Relaxed surfaces of C3Nb4 (Cmmm)

Miller indices refer to the conventional cell with roughly a = 6.3 Å, b = 8.9 Å, c = 3.1 Å. A slab's termination, or an adsorbate's site, needn't be the most stable one. Unless it was free, the lattice is the bulk crystal's, which may come from another functional.

A (201) slab (12 C and 16 Nb atoms), relaxed in RPBE:
28
Lattice="6.3338 0 0 -0.0434 6.3336 0 0 0 21.5409" pbc="T T F"
C 3.19 0.012 7.294
C -0.01 3.19 7.294
C 3.165 3.187 7.379
Nb 1.655 1.667 7.539
Nb 4.695 1.673 7.556
Nb 1.641 4.706 7.556
Nb 4.68 4.712 7.572
C 4.753 1.593 9.642
Nb 3.162 3.184 9.641
C 1.561 4.764 9.642
Nb 0.02 0.02 9.682
Nb 3.143 0.043 9.707
C 1.594 1.605 9.661
Nb 0.021 3.143 9.707
Nb 4.778 1.555 11.834
Nb 1.522 4.788 11.834
C 3.168 0.004 11.899
Nb 1.567 1.578 11.859
C -0.017 3.168 11.899
Nb 4.715 4.748 11.9
C 6.283 6.327 11.879
Nb 3.198 3.22 13.968
Nb 6.236 3.225 13.985
Nb 3.183 6.258 13.985
Nb 6.222 6.265 14.002
C 4.731 1.586 14.247
C 1.553 4.742 14.247
C 4.712 4.745 14.162

A (201) slab with N added as an adsorbate (12 C, 1 N and 16 Nb atoms), relaxed in RPBE with the first 14 atoms held:
29
Lattice="6.3338 0 0 -0.0434 6.3336 0 0 0 21.5409" pbc="T T F"
C 3.19 0.012 6.044
C -0.01 3.19 6.044
C 3.165 3.187 6.129
Nb 1.655 1.667 6.289
Nb 4.695 1.673 6.306
Nb 1.641 4.706 6.306
Nb 4.68 4.712 6.322
Nb 0.02 0.02 8.432
C 1.594 1.605 8.411
C 4.753 1.593 8.392
Nb 3.162 3.184 8.391
C 1.561 4.764 8.392
Nb 3.143 0.043 8.457
Nb 0.021 3.143 8.457
C 0.001 0.001 10.646
Nb 1.571 1.581 10.649
Nb 4.759 1.57 10.583
Nb 1.537 4.77 10.583
C -0.022 3.173 10.65
Nb 4.716 4.748 10.679
C 3.13 6.333 10.65
Nb 3.139 3.16 12.731
Nb 6.283 3.191 12.733
Nb 3.148 6.305 12.733
Nb 0.002 0.003 12.754
N 1.57 1.582 12.9
C 4.718 4.751 12.923
C 4.738 1.584 12.978
C 1.552 4.749 12.977
